Relaxed surfaces of InGa3Te4 (Pm)

Miller indices refer to the conventional cell with roughly a = 17.7 Å, b = 4.1 Å, c = 10.6 Å, beta = 104.4°. A slab's termination, or an adsorbate's site, needn't be the most stable one. Unless it was free, the lattice is the bulk crystal's, which may come from another functional.

A (20-1) slab (18 Ga, 6 In and 24 Te atoms), relaxed in r2SCAN+rVV10 with the first 20 atoms held:
48
Lattice="4.1343 0 0 0 24.1703 0 0 0 27.5541" pbc="T T F"
Ga 2.067 15.949 11.006
In 0 3.958 11.097
Ga 2.067 0.744 11.355
Ga 0 12.746 11.381
Te 0 10.119 11.845
Te 2.067 5.703 11.91
Te 0 17.435 11.866
Te 2.067 22.324 11.944
Te 2.067 13.854 12.663
Te 0 1.693 12.755
Te 0 7.501 14.799
Te 2.067 19.467 14.858
Te 2.067 11.033 15.472
Te 2.067 3.491 15.597
Te 0 23.196 15.648
Te 0 15.861 15.795
Ga 0 20.576 16.144
Ga 2.067 8.478 16.192
In 0 5.228 16.431
Ga 2.067 17.407 16.546
Te 2.067 2.806 7.244
Te 0 14.99 7.159
Te 2.067 18.53 7.851
Te 0 6.546 8.023
Te 2.067 10.96 7.956
Te 0 23.369 8.179
Ga 0 3.929 8.52
Ga 2.067 15.974 8.557
In 0 12.702 8.795
Ga 2.067 0.742 8.925
Ga 2.067 7.151 9.648
In 0 19.249 9.642
Ga 2.067 9.523 10.213
Ga 0 21.756 10.331
In 0 11.747 17.27
Ga 2.067 23.82 17.272
Ga 2.067 2.02 17.839
Ga 0 14.256 17.952
Ga 2.067 8.446 18.631
In 0 20.649 18.731
Ga 0 5.223 19.004
Ga 2.067 17.419 18.989
Te 0 2.598 19.472
Te 0 9.929 19.488
Te 2.067 22.4 19.547
Te 2.067 14.829 19.56
Te 2.067 6.338 20.276
Te 0 18.375 20.398

A (30-2) slab (27 Ga, 9 In and 36 Te atoms), relaxed in r2SCAN+rVV10 with the first 42 atoms held:
72
Lattice="4.1343 0 0 0 41.5555 0 0 0 31.1461" pbc="T T F"
Ga 2.067 19.022 11.506
Te 0 8.963 11.607
Te 2.067 12.559 11.621
Te 0 28.79 12.66
Ga 2.067 10.18 12.798
Te 2.067 32.613 12.778
Te 2.067 5.168 13.128
In 0 22.597 13.056
In 0 13.599 13.252
Ga 0 16.19 13.473
Te 2.067 24.462 13.534
In 0 7.029 13.629
Ga 2.067 19.485 13.899
Te 2.067 38.533 13.906
Te 0 0.788 13.998
Te 2.067 17.048 14.954
Ga 0 39.86 14.967
Te 0 20.675 15.102
Ga 2.067 10.608 15.202
Ga 2.067 1.703 15.477
Te 0 35.16 15.489
Ga 2.067 4.141 15.607
Te 0 12.227 15.774
Ga 2.067 36.818 15.943
Te 0 26.759 16.044
Te 2.067 30.355 16.058
Ga 0 7.528 16.159
Te 0 5.031 17.097
Te 2.067 8.853 17.215
Ga 2.067 27.976 17.235
In 0 40.393 17.493
Te 2.067 22.964 17.565
In 0 31.395 17.689
Ga 0 33.986 17.91
Te 2.067 0.702 17.972
In 0 24.825 18.066
Te 2.067 14.773 18.343
Ga 2.067 37.281 18.336
Te 0 18.584 18.436
Te 2.067 34.844 19.391
Te 0 38.471 19.539
Ga 2.067 28.404 19.639
Te 0 32.786 7.183
Te 2.067 36.415 7.233
Ga 2.067 34.024 8.383
Te 2.067 28.928 8.678
In 0 37.45 8.954
In 0 30.801 9.181
Te 2.067 20.747 9.478
Te 0 24.566 9.557
Ga 0 22.086 10.529
Ga 2.067 34.391 10.796
Ga 2.067 25.475 11.04
Te 0 17.366 11.055
Ga 2.067 27.915 11.158
Te 0 35.936 11.487
Ga 0 31.289 11.72
Ga 0 16.104 19.402
Te 0 11.466 19.817
Ga 2.067 19.496 19.921
Ga 2.067 21.936 20.043
Te 0 30.02 20.211
Ga 2.067 13.07 20.368
Ga 0 25.303 20.596
Te 0 22.806 21.541
Te 2.067 26.631 21.645
In 0 16.635 21.935
Ga 0 10.233 22.264
Te 2.067 18.504 22.419
Ga 2.067 13.494 22.767
Te 2.067 11.028 23.811
Te 0 14.693 23.994
